Relaxed surfaces of Tb2MgPd2 (P4/mbm)

Miller indices refer to the conventional cell with roughly a = 7.6 Å, c = 3.8 Å. A slab's termination, or an adsorbate's site, needn't be the most stable one. Unless it was free, the lattice is the bulk crystal's, which may come from another functional.

A (001) slab (6 Mg, 12 Pd and 12 Tb atoms), relaxed in RPBE with the first 14 atoms held:
30
Lattice="7.7745 0 0 0 7.7745 0 0 0 25.0603" pbc="T T F"
Tb 2.562 1.325 6.586
Tb 6.449 2.562 6.586
Tb 1.325 5.213 6.586
Tb 5.213 6.449 6.586
Pd 4.914 1.027 8.274
Pd 1.027 2.86 8.274
Pd 6.747 4.914 8.274
Pd 2.86 6.747 8.274
Mg 0 0 8.441
Mg 3.887 3.887 8.441
Tb 2.575 1.312 10.312
Tb 6.462 2.575 10.312
Tb 1.312 5.199 10.312
Tb 5.199 6.462 10.312
Pd 4.919 1.032 12.212
Pd 1.032 2.856 12.212
Pd 6.743 4.919 12.212
Pd 2.856 6.743 12.212
Mg 0 0 12.259
Mg 3.887 3.887 12.259
Tb 2.603 1.284 14.253
Tb 6.49 2.603 14.253
Tb 1.284 5.172 14.253
Tb 5.172 6.49 14.253
Pd 4.948 1.061 16.013
Pd 1.061 2.827 16.013
Pd 6.714 4.948 16.013
Pd 2.827 6.714 16.013
Mg 0 0 16.115
Mg 3.887 3.887 16.115

A (001) slab with O added as an adsorbate (6 Mg, 1 O, 12 Pd and 12 Tb atoms), relaxed in RPBE with the first 16 atoms held:
31
Lattice="7.7745 0 0 0 7.7745 0 0 0 25.0603" pbc="T T F"
Mg 0 0 6.428
Mg 3.887 3.887 6.428
Pd 4.946 1.059 6.533
Pd 1.059 2.829 6.533
Pd 6.716 4.946 6.533
Pd 2.829 6.716 6.533
Tb 2.601 1.286 8.294
Tb 6.489 2.601 8.294
Tb 1.286 5.173 8.294
Tb 5.173 6.489 8.294
Mg 0 0 10.312
Pd 4.912 1.025 10.312
Pd 1.025 2.862 10.312
Mg 3.887 3.887 10.312
Pd 6.75 4.912 10.312
Pd 2.862 6.75 10.312
Tb 6.498 2.611 12.223
Tb 1.305 5.192 12.248
Tb 2.538 1.307 12.254
Tb 5.195 6.425 12.254
Pd 4.931 1.043 13.961
Mg 3.878 3.9 14.152
Mg 0.012 7.765 14.152
Pd 2.847 6.734 14.295
Pd 0.986 2.825 14.353
Pd 6.713 4.874 14.353
Tb 1.28 5.167 15.961
Tb 2.743 1.299 16.064
Tb 6.252 2.365 16.084
Tb 5.187 6.63 16.064
O 4.774 0.887 16.904

A (001) slab with O added as an adsorbate (6 Mg, 1 O, 12 Pd and 12 Tb atoms), relaxed in RPBE with the first 16 atoms held:
31
Lattice="7.7745 0 0 0 7.7745 0 0 0 25.0603" pbc="T T F"
Mg 0 0 6.428
Mg 3.887 3.887 6.428
Pd 4.946 1.059 6.533
Pd 1.059 2.829 6.533
Pd 6.716 4.946 6.533
Pd 2.829 6.716 6.533
Tb 2.601 1.286 8.294
Tb 6.489 2.601 8.294
Tb 1.286 5.173 8.294
Tb 5.173 6.489 8.294
Mg 0 0 10.312
Pd 4.912 1.025 10.312
Pd 1.025 2.862 10.312
Mg 3.887 3.887 10.312
Pd 6.75 4.912 10.312
Pd 2.862 6.75 10.312
Tb 2.618 1.33 12.231
Tb 6.445 2.566 12.24
Tb 1.319 5.205 12.23
Tb 5.166 6.45 12.258
Mg 3.904 3.883 13.965
Pd 1.01 2.784 14.181
Mg 7.76 7.73 14.178
Pd 4.96 0.958 14.349
Pd 6.704 4.915 14.27
Pd 2.75 6.94 14.302
Tb 6.563 2.56 15.904
Tb 1.463 5.091 15.911
Tb 4.858 6.032 16.036
Tb 2.86 1.833 16.061
O 3.471 4.118 16.278

A (001) slab with CO added as an adsorbate (1 C, 6 Mg, 1 O, 12 Pd and 12 Tb atoms), relaxed in RPBE with the first 16 atoms held:
32
Lattice="7.7745 0 0 0 7.7745 0 0 0 25.0603" pbc="T T F"
Mg 0 0 6.428
Mg 3.887 3.887 6.428
Pd 4.946 1.059 6.533
Pd 1.059 2.829 6.533
Pd 6.716 4.946 6.533
Pd 2.829 6.716 6.533
Tb 2.601 1.286 8.294
Tb 6.489 2.601 8.294
Tb 1.286 5.173 8.294
Tb 5.173 6.489 8.294
Mg 0 0 10.312
Pd 4.912 1.025 10.312
Pd 1.025 2.862 10.312
Mg 3.887 3.887 10.312
Pd 6.75 4.912 10.312
Pd 2.862 6.75 10.312
Tb 2.587 1.33 12.247
Tb 6.471 2.568 12.216
Tb 5.161 6.448 12.22
Tb 1.342 5.206 12.255
Mg 3.903 3.862 13.983
Mg 7.769 0.051 14.232
Pd 4.996 0.835 14.227
Pd 1.001 2.891 14.244
Pd 6.78 5.024 14.162
Pd 2.779 6.869 14.305
Tb 6.227 2.705 15.973
Tb 1.284 5.228 16.023
Tb 2.81 1.685 16.054
Tb 4.903 6.018 16.126
C 4.266 3.673 16.511
O 3.145 4.393 16.899

A (001) slab with CO added as an adsorbate (1 C, 6 Mg, 1 O, 12 Pd and 12 Tb atoms), relaxed in RPBE with the first 16 atoms held:
32
Lattice="7.7745 0 0 0 7.7745 0 0 0 25.0603" pbc="T T F"
Mg 0 0 6.428
Mg 3.887 3.887 6.428
Pd 4.946 1.059 6.533
Pd 1.059 2.829 6.533
Pd 6.716 4.946 6.533
Pd 2.829 6.716 6.533
Tb 2.601 1.286 8.294
Tb 6.489 2.601 8.294
Tb 1.286 5.173 8.294
Tb 5.173 6.489 8.294
Mg 0 0 10.312
Pd 4.912 1.025 10.312
Pd 1.025 2.862 10.312
Mg 3.887 3.887 10.312
Pd 6.75 4.912 10.312
Pd 2.862 6.75 10.312
Tb 2.594 1.339 12.226
Tb 6.441 2.596 12.237
Tb 1.333 5.186 12.247
Tb 5.183 6.426 12.228
Mg 3.867 3.887 14.008
Pd 5.029 0.889 14.216
Pd 0.927 2.767 14.243
Pd 2.794 6.884 14.202
Pd 6.825 4.976 14.251
Mg 0.015 7.771 14.294
Tb 6.14 2.773 15.982
Tb 4.993 6.15 16.006
Tb 2.792 1.627 16.067
Tb 1.628 5.015 16.056
C 3.961 3.912 16.412
O 2.801 3.525 17.231

A (001) slab (6 Mg, 12 Pd and 12 Tb atoms), relaxed in RPBE with the first 16 atoms held:
30
Lattice="7.7745 0 0 0 7.7745 0 0 0 25.0603" pbc="T T F"
Mg 0 0 6.428
Mg 3.887 3.887 6.428
Pd 4.946 1.059 6.533
Pd 1.059 2.829 6.533
Pd 6.716 4.946 6.533
Pd 2.829 6.716 6.533
Tb 2.601 1.286 8.294
Tb 6.489 2.601 8.294
Tb 1.286 5.173 8.294
Tb 5.173 6.489 8.294
Mg 0 0 10.312
Pd 4.912 1.025 10.312
Pd 1.025 2.862 10.312
Mg 3.887 3.887 10.312
Pd 6.75 4.912 10.312
Pd 2.862 6.75 10.312
Tb 2.578 1.312 12.237
Tb 6.461 2.578 12.237
Tb 1.311 5.198 12.238
Tb 5.195 6.462 12.236
Mg 7.772 0.001 14.115
Mg 3.885 3.887 14.103
Pd 4.919 1.026 14.273
Pd 1.024 2.857 14.27
Pd 6.746 4.921 14.275
Pd 2.851 6.753 14.275
Tb 2.57 1.34 15.955
Tb 6.441 2.57 15.954
Tb 1.332 5.202 15.954
Tb 5.196 6.442 15.955
